Relaxed structures from a DFT study of Mo(CO)6 adsorbed on hydroxylated bixbyite Y2O3(111), with 3.1 bridging OH per nm²

They can include metastable forms and reference structures, such as a clean host or a free molecule. Learned potentials proposed many of the starting structures, and made any amorphous part.

A slab (C6H12MoO84Y48), relaxed in r2SCAN+rVV10 with the first 49 atoms held:
151
Lattice="14.9658 0 0 -7.4829 12.9608 0 0 0 32" pbc="T T F"
H -1.825 3.313 5.002
H 5.525 9.718 5.001
H -3.696 12.884 5
H 0.259 6.599 5.153
H -1.896 9.438 5.152
H 1.629 9.884 5.155
O -1.912 3.443 5.949
O 5.454 9.578 5.948
O -3.539 12.895 5.947
O 0.044 6.606 6.089
O -1.782 9.615 6.089
O 1.737 9.692 6.09
O 3.625 6.319 6.573
O -3.821 6.657 6.573
O 0.195 12.936 6.573
O 10.947 0.073 6.771
O 9.253 3.142 6.771
O 2.075 3.438 6.77
O 5.58 3.372 6.772
O 7.615 6.438 6.772
O 9.425 9.44 6.77
Y -1.958 5.545 7.085
Y 3.656 8.487 7.086
Y -1.699 11.879 7.085
Y 3.739 2.058 7.239
Y 7.326 2.067 7.162
Y 11.31 2.204 7.24
Y 9.509 5.306 7.162
Y 5.612 5.577 7.162
Y 7.397 8.688 7.24
Y 1.765 5.472 7.426
Y -0.001 8.637 7.362
Y -3.624 8.691 7.426
Y 1.857 11.748 7.427
Y 0.221 2.395 7.503
Y -5.519 11.567 7.505
Y 5.295 11.95 7.504
O 1.839 0.818 7.775
O 13.335 1.179 7.775
O 7.274 10.954 7.776
O 5.481 0.798 8.087
O 11.531 4.343 8.086
O -0.264 4.528 8.118
O 5.435 7.81 8.087
O 3.69 10.464 8.118
O -3.429 10.92 8.118
O -1.657 7.545 8.301
O 1.773 7.75 8.301
O -0.12 10.617 8.302
O 7.563 2.322 9.306
O 5.701 5.242 9.313
O 9.175 5.395 9.309
O 11.027 1.926 9.474
O 3.636 2.446 9.475
O 7.783 8.584 9.478
O 2.058 5.165 9.644
O -4.031 8.604 9.642
O 1.99 12.151 9.641
O 0.228 2.151 9.73
O -5.743 11.682 9.732
O 5.494 12.074 9.736
Y 2.095 0.946 10.109
Y 13.092 1.343 10.113
Y 7.253 10.669 10.087
Y 5.613 1.343 10.191
Y 10.993 4.189 10.188
Y 5.855 7.411 10.193
Y 0.01 4.329 10.324
Y -3.743 10.786 10.317
Y 3.708 10.799 10.329
Y 7.484 4.318 10.377
Y 9.125 1.22 10.479
Y 3.978 4.429 10.48
Y 1.892 7.312 10.545
Y 9.357 7.292 10.493
Y -2.084 7.683 10.543
Y 0.202 10.947 10.523
O -0.19 6.497 10.928
O 1.939 9.537 10.897
O -1.763 9.907 10.915
O 4.015 0.019 10.997
O 12.932 3.469 11.002
O 5.487 9.457 11.012
O 7.181 0.07 11.181
O 11.335 6.191 11.185
O 3.963 6.697 11.224
O 5.774 3.224 11.403
O 9.275 3.384 11.386
O 7.414 6.34 11.383
O 13.175 0.849 12.346
O 1.621 1.102 12.345
O 7.591 10.998 12.345
O 0.279 4.102 12.514
O -4.067 10.653 12.517
O 9.537 0.821 12.566
O 3.406 4.261 12.587
O 9.501 7.838 12.597
O 3.763 11.064 12.575
O 0.162 10.66 12.844
O 1.722 7.495 12.865
O -1.807 7.804 12.86
Y -1.762 3.158 13.208
Y -0.162 6.231 13.178
Y 2.061 9.727 13.191
Y 5.727 9.944 13.15
Y -2.002 10.008 13.162
Y -3.879 12.895 13.204
Y -0.01 0.017 13.309
Y 3.63 6.273 13.405
Y -3.71 6.572 13.422
Y 0.068 12.928 13.433
Y 9.364 3.049 13.54
Y 11.296 0.141 13.588
Y 1.922 3.048 13.589
Y 5.452 3.304 13.572
Y 7.672 6.565 13.555
Y 9.2 9.721 13.582
O 5.715 5.495 13.798
O 7.348 2.199 13.914
O -2.035 5.196 13.859
O 9.43 5.25 13.872
O -1.963 12.147 13.857
O 7.267 8.697 14.014
O 3.796 1.946 14.052
O 11.358 2.306 14.08
O 4.135 8.527 14.134
O -0.061 2.03 14.569
O 1.731 5.222 14.618
O 5.748 11.896 14.557
O -5.703 11.976 14.554
O -3.872 8.757 14.682
O 1.962 12.085 14.666
C 3.558 8.481 15.352
H -0.294 2.053 15.502
O 2.513 9.173 15.465
H 1.942 11.67 15.533
H 5.807 11.662 15.489
H -5.584 12.156 15.491
H 1.741 5.422 15.559
H -3.715 8.761 15.63
O 4.263 4.333 16.228
O 7.385 6.681 16.18
C 4.233 5.448 16.544
C 6.311 7.017 16.462
Mo 4.45 7.375 17.114
C 5.012 9.322 17.396
O 5.396 10.407 17.401
C 2.514 7.506 17.844
O 1.444 7.518 18.244
C 5.049 6.77 18.944
O 5.371 6.459 20.002

A slab (C6H12MoO84Y48), relaxed in r2SCAN+rVV10 with the first 49 atoms held:
151
Lattice="14.9658 0 0 -7.4829 12.9608 0 0 0 32" pbc="T T F"
H -1.825 3.313 5.002
H 5.525 9.718 5.001
H -3.696 12.884 5
H 0.259 6.599 5.153
H -1.896 9.438 5.152
H 1.629 9.884 5.155
O -1.912 3.443 5.949
O 5.454 9.578 5.948
O -3.539 12.895 5.947
O 0.044 6.606 6.089
O -1.782 9.615 6.089
O 1.737 9.692 6.09
O 3.625 6.319 6.573
O -3.821 6.657 6.573
O 0.195 12.936 6.573
O 10.947 0.073 6.771
O 9.253 3.142 6.771
O 2.075 3.438 6.77
O 5.58 3.372 6.772
O 7.615 6.438 6.772
O 9.425 9.44 6.77
Y -1.958 5.545 7.085
Y 3.656 8.487 7.086
Y -1.699 11.879 7.085
Y 3.739 2.058 7.239
Y 7.326 2.067 7.162
Y 11.31 2.204 7.24
Y 9.509 5.306 7.162
Y 5.612 5.577 7.162
Y 7.397 8.688 7.24
Y 1.765 5.472 7.426
Y -0.001 8.637 7.362
Y -3.624 8.691 7.426
Y 1.857 11.748 7.427
Y 0.221 2.395 7.503
Y -5.519 11.567 7.505
Y 5.295 11.95 7.504
O 1.839 0.818 7.775
O 13.335 1.179 7.775
O 7.274 10.954 7.776
O 5.481 0.798 8.087
O 11.531 4.343 8.086
O -0.264 4.528 8.118
O 5.435 7.81 8.087
O 3.69 10.464 8.118
O -3.429 10.92 8.118
O -1.657 7.545 8.301
O 1.773 7.75 8.301
O -0.12 10.617 8.302
O 7.568 2.32 9.304
O 5.707 5.247 9.309
O 9.176 5.401 9.311
O 11.028 1.928 9.472
O 3.638 2.444 9.47
O 7.782 8.581 9.482
O 2.056 5.167 9.641
O -4.036 8.604 9.645
O 1.992 12.148 9.642
O 0.231 2.152 9.731
O -5.744 11.683 9.732
O 5.493 12.072 9.737
Y 2.1 0.946 10.108
Y 13.092 1.345 10.111
Y 7.252 10.667 10.091
Y 5.618 1.337 10.188
Y 10.996 4.191 10.188
Y 5.857 7.412 10.194
Y 0.01 4.329 10.325
Y -3.744 10.788 10.321
Y 3.71 10.795 10.334
Y 7.49 4.318 10.37
Y 9.129 1.218 10.479
Y 3.979 4.43 10.463
Y 1.889 7.311 10.542
Y 9.354 7.292 10.505
Y -2.088 7.685 10.544
Y 0.204 10.944 10.525
O -0.194 6.498 10.928
O 1.939 9.531 10.896
O -1.765 9.908 10.917
O 4.018 0.021 11.002
O 12.936 3.473 11.001
O 5.488 9.454 11.02
O 7.184 0.067 11.179
O 11.332 6.192 11.189
O 3.963 6.701 11.22
O 5.778 3.225 11.382
O 9.278 3.385 11.384
O 7.401 6.33 11.403
O 13.179 0.857 12.335
O 1.637 1.108 12.34
O 7.595 10.989 12.343
O 0.28 4.117 12.521
O -4.068 10.659 12.522
O 9.543 0.82 12.562
O 3.412 4.259 12.56
O 9.498 7.833 12.607
O 3.761 11.051 12.584
O 0.165 10.654 12.847
O 1.715 7.485 12.867
O -1.809 7.805 12.859
Y -1.759 3.159 13.21
Y -0.171 6.239 13.175
Y 2.061 9.712 13.196
Y 5.727 9.938 13.165
Y -2.003 10.012 13.166
Y -3.877 12.9 13.215
Y -0.006 0.019 13.29
Y 3.629 6.278 13.398
Y -3.715 6.572 13.427
Y 0.077 12.925 13.435
Y 9.369 3.047 13.539
Y 5.461 3.296 13.535
Y 11.301 0.138 13.59
Y 1.93 3.055 13.578
Y 7.659 6.553 13.58
Y 9.199 9.72 13.59
O 7.352 2.197 13.898
O -2.036 5.199 13.862
O 9.425 5.249 13.877
O 5.681 5.472 13.855
O -1.96 12.152 13.854
O 7.271 8.687 14.022
O 3.805 1.964 14.076
O 11.362 2.305 14.076
O 4.135 8.519 14.183
O 5.751 11.915 14.523
O -5.706 11.982 14.549
O -0.055 2.032 14.556
O 1.835 5.2 14.639
O -3.866 8.759 14.683
O 1.963 12.108 14.672
C 3.649 8.702 15.44
H 5.925 11.706 15.448
H -0.277 2.041 15.492
O 2.509 9.237 15.473
H 1.945 11.674 15.53
H -5.627 12.144 15.493
H 1.835 5.32 15.594
H -3.712 8.768 15.632
O 7.277 6.575 16.174
C 6.308 7.119 16.512
O 6.591 10.693 17.067
C 5.904 9.767 17.162
Mo 4.759 8.109 17.32
O 3.009 5.441 17.421
C 3.635 6.408 17.378
C 3.273 9.175 18.288
O 2.475 9.768 18.851
C 5.561 7.674 19.12
O 6.01 7.43 20.15

A slab (C6H12MoO84Y48), relaxed in r2SCAN+rVV10 with the first 49 atoms held:
151
Lattice="14.9658 0 0 -7.4829 12.9608 0 0 0 32" pbc="T T F"
H -1.825 3.313 5.002
H 5.525 9.718 5.001
H -3.696 12.884 5
H 0.259 6.599 5.153
H -1.896 9.438 5.152
H 1.629 9.884 5.155
O -1.912 3.443 5.949
O 5.454 9.578 5.948
O -3.539 12.895 5.947
O 0.044 6.606 6.089
O -1.782 9.615 6.089
O 1.737 9.692 6.09
O 3.625 6.319 6.573
O -3.821 6.657 6.573
O 0.195 12.936 6.573
O 10.947 0.073 6.771
O 9.253 3.142 6.771
O 2.075 3.438 6.77
O 5.58 3.372 6.772
O 7.615 6.438 6.772
O 9.425 9.44 6.77
Y -1.958 5.545 7.085
Y 3.656 8.487 7.086
Y -1.699 11.879 7.085
Y 3.739 2.058 7.239
Y 7.326 2.067 7.162
Y 11.31 2.204 7.24
Y 9.509 5.306 7.162
Y 5.612 5.577 7.162
Y 7.397 8.688 7.24
Y 1.765 5.472 7.426
Y -0.001 8.637 7.362
Y -3.624 8.691 7.426
Y 1.857 11.748 7.427
Y 0.221 2.395 7.503
Y -5.519 11.567 7.505
Y 5.295 11.95 7.504
O 1.839 0.818 7.775
O 13.335 1.179 7.775
O 7.274 10.954 7.776
O 5.481 0.798 8.087
O 11.531 4.343 8.086
O -0.264 4.528 8.118
O 5.435 7.81 8.087
O 3.69 10.464 8.118
O -3.429 10.92 8.118
O -1.657 7.545 8.301
O 1.773 7.75 8.301
O -0.12 10.617 8.302
O 7.574 2.308 9.31
O 5.71 5.242 9.304
O 9.175 5.388 9.309
O 11.025 1.925 9.481
O 3.641 2.44 9.472
O 7.781 8.582 9.47
O 2.043 5.156 9.641
O -4.035 8.592 9.641
O 1.988 12.148 9.646
O 0.228 2.162 9.736
O -5.733 11.68 9.732
O 5.508 12.087 9.732
Y 2.103 0.945 10.111
Y 13.097 1.341 10.089
Y 7.254 10.664 10.109
Y 5.616 1.337 10.189
Y 10.975 4.177 10.193
Y 5.833 7.422 10.188
Y 0.013 4.345 10.334
Y -3.738 10.782 10.326
Y 3.734 10.803 10.322
Y 7.479 4.31 10.369
Y 9.123 1.208 10.505
Y 3.975 4.44 10.478
Y 1.894 7.306 10.525
Y 9.332 7.294 10.462
Y -2.095 7.664 10.541
Y 0.219 10.921 10.544
O -0.198 6.51 10.897
O 1.982 9.529 10.917
O -1.756 9.875 10.928
O 4.025 0.015 11.002
O 12.928 3.474 11.019
O 5.494 9.465 11.003
O 7.181 0.046 11.189
O 11.307 6.173 11.218
O 3.949 6.7 11.179
O 5.778 3.228 11.384
O 9.266 3.38 11.402
O 7.389 6.339 11.381
O 13.203 0.882 12.342
O 1.637 1.113 12.335
O 7.626 10.982 12.341
O -4.055 10.653 12.523
O 3.783 11.148 12.523
O 9.52 0.813 12.607
O 0.208 4.172 12.585
O 3.423 4.28 12.561
O 9.467 7.872 12.557
O 1.662 7.485 12.848
O -1.857 7.729 12.868
O 0.183 10.619 12.859
Y -1.738 3.024 13.163
Y -0.102 6.315 13.196
Y 2.191 9.684 13.165
Y 5.629 9.863 13.216
Y -1.99 9.984 13.173
Y -3.866 12.899 13.21
Y -7.462 12.949 13.288
Y 3.673 6.425 13.435
Y 11.106 6.673 13.396
Y 0.069 12.887 13.427
Y 5.438 3.317 13.538
Y 7.609 6.578 13.534
Y 11.303 0.128 13.591
Y 9.33 3.046 13.579
Y 1.954 3.1 13.59
Y 9.166 9.754 13.579
O 7.317 2.169 13.877
O 9.383 5.3 13.851
O 5.712 5.489 13.898
O 4.022 8.576 13.854
O -1.961 12.119 13.862
O 11.371 2.315 14.022
O 3.8 1.962 14.076
O 7.283 8.677 14.077
O -2.175 5.112 14.178
O -0.037 2.016 14.522
O 5.749 11.906 14.548
O -3.908 8.754 14.648
O -5.694 11.986 14.556
O 2.026 5.2 14.674
O 2.037 11.925 14.684
H -0.311 1.958 15.444
C -1.757 5.411 15.437
H 1.659 5.431 15.532
O -0.735 6.147 15.474
H 5.847 11.767 15.494
H -5.575 12.173 15.492
H -3.787 8.693 15.6
H 1.968 11.788 15.633
O 9.524 3.392 16.173
C 10.492 3.936 16.513
O 13.309 1.748 16.982
C 12.917 2.831 17.099
Mo 12.17 4.695 17.315
C -3.587 6.574 17.423
O -4.033 7.634 17.476
C -1.053 5.295 18.251
O -0.086 5.588 18.783
C 11.398 4.215 19.117
O 10.963 3.95 20.147

A slab (C6H12MoO84Y48), relaxed in r2SCAN+rVV10 with the first 49 atoms held:
151
Lattice="14.9658 0 0 -7.4829 12.9608 0 0 0 32" pbc="T T F"
H -1.825 3.313 5.002
H 5.525 9.718 5.001
H -3.696 12.884 5
H 0.259 6.599 5.153
H -1.896 9.438 5.152
H 1.629 9.884 5.155
O -1.912 3.443 5.949
O 5.454 9.578 5.948
O -3.539 12.895 5.947
O 0.044 6.606 6.089
O -1.782 9.615 6.089
O 1.737 9.692 6.09
O 3.625 6.319 6.573
O -3.821 6.657 6.573
O 0.195 12.936 6.573
O 10.947 0.073 6.771
O 9.253 3.142 6.771
O 2.075 3.438 6.77
O 5.58 3.372 6.772
O 7.615 6.438 6.772
O 9.425 9.44 6.77
Y -1.958 5.545 7.085
Y 3.656 8.487 7.086
Y -1.699 11.879 7.085
Y 3.739 2.058 7.239
Y 7.326 2.067 7.162
Y 11.31 2.204 7.24
Y 9.509 5.306 7.162
Y 5.612 5.577 7.162
Y 7.397 8.688 7.24
Y 1.765 5.472 7.426
Y -0.001 8.637 7.362
Y -3.624 8.691 7.426
Y 1.857 11.748 7.427
Y 0.221 2.395 7.503
Y -5.519 11.567 7.505
Y 5.295 11.95 7.504
O 1.839 0.818 7.775
O 13.335 1.179 7.775
O 7.274 10.954 7.776
O 5.481 0.798 8.087
O 11.531 4.343 8.086
O -0.264 4.528 8.118
O 5.435 7.81 8.087
O 3.69 10.464 8.118
O -3.429 10.92 8.118
O -1.657 7.545 8.301
O 1.773 7.75 8.301
O -0.12 10.617 8.302
O 7.574 2.308 9.328
O 5.702 5.229 9.319
O 9.167 5.386 9.314
O 11.013 1.92 9.487
O 3.652 2.451 9.487
O 7.782 8.577 9.479
O 2.05 5.155 9.639
O -4.042 8.602 9.641
O 1.984 12.156 9.648
O 0.227 2.147 9.726
O -5.738 11.688 9.73
O 5.507 12.079 9.726
Y 2.099 0.949 10.112
Y 13.091 1.338 10.107
Y 7.254 10.663 10.108
Y 5.621 1.338 10.204
Y 10.991 4.186 10.182
Y 5.844 7.419 10.199
Y 0.001 4.325 10.313
Y -3.746 10.788 10.318
Y 3.734 10.795 10.311
Y 7.482 4.324 10.383
Y 9.117 1.204 10.527
Y 3.961 4.452 10.489
Y 1.865 7.31 10.531
Y 9.345 7.292 10.502
Y -2.099 7.677 10.534
Y 0.213 10.92 10.523
O -0.22 6.482 10.903
O 1.968 9.536 10.897
O -1.765 9.899 10.909
O 4.021 0.025 11.001
O 12.928 3.467 10.994
O 5.494 9.457 11.002
O 7.194 0.043 11.214
O 11.317 6.186 11.181
O 3.93 6.711 11.178
O 9.283 3.381 11.417
O 7.398 6.332 11.41
O 5.801 3.221 11.462
O 13.175 0.857 12.344
O 1.624 1.117 12.344
O 7.622 10.989 12.343
O 0.27 4.1 12.501
O -4.068 10.667 12.515
O 3.791 11.166 12.489
O 3.399 4.312 12.604
O 9.489 7.844 12.602
O 9.472 0.867 12.682
O 1.63 7.502 12.827
O -1.83 7.793 12.844
O 0.17 10.589 12.857
Y -1.732 3.154 13.192
Y -0.187 6.229 13.164
Y 2.201 9.679 13.163
Y 5.638 9.868 13.204
Y -2.026 9.986 13.157
Y -3.871 12.91 13.207
Y 7.48 12.957 13.289
Y 3.605 6.491 13.412
Y -3.716 6.587 13.416
Y 9.483 3.096 13.548
Y 0.135 12.698 13.469
Y 11.322 0.121 13.578
Y 1.9 3.086 13.593
Y 5.281 3.47 13.559
Y 7.652 6.591 13.591
Y 9.179 9.739 13.577
O -2.063 5.182 13.847
O -1.953 12.135 13.843
O 9.444 5.255 13.875
O 5.654 5.594 13.852
O 4.016 8.598 13.856
O 3.774 1.976 14.067
O 11.393 2.314 14.085
O 7.297 2.398 14.141
O 7.284 8.694 14.074
O -0.055 2.031 14.564
O 1.658 5.295 14.604
O 2.143 11.697 14.611
O 5.74 11.907 14.557
O -5.695 11.992 14.556
O -3.848 8.777 14.669
C 7.317 1.974 15.433
H -0.296 2.049 15.494
H 5.822 11.693 15.491
H 1.927 11.78 15.545
H -5.563 12.183 15.489
O 7.823 0.836 15.581
H 1.71 5.36 15.561
H -3.703 8.791 15.619
O 7.651 6.006 16.2
O 3.744 4.27 16.308
C 7.316 4.953 16.549
C 4.793 3.837 16.556
Mo 6.582 3.188 17.18
C 5.663 1.39 17.618
O 5.111 0.405 17.793
C 8.401 2.626 17.997
O 9.405 2.332 18.455
C 6.092 4.011 18.959
O 5.816 4.461 19.979
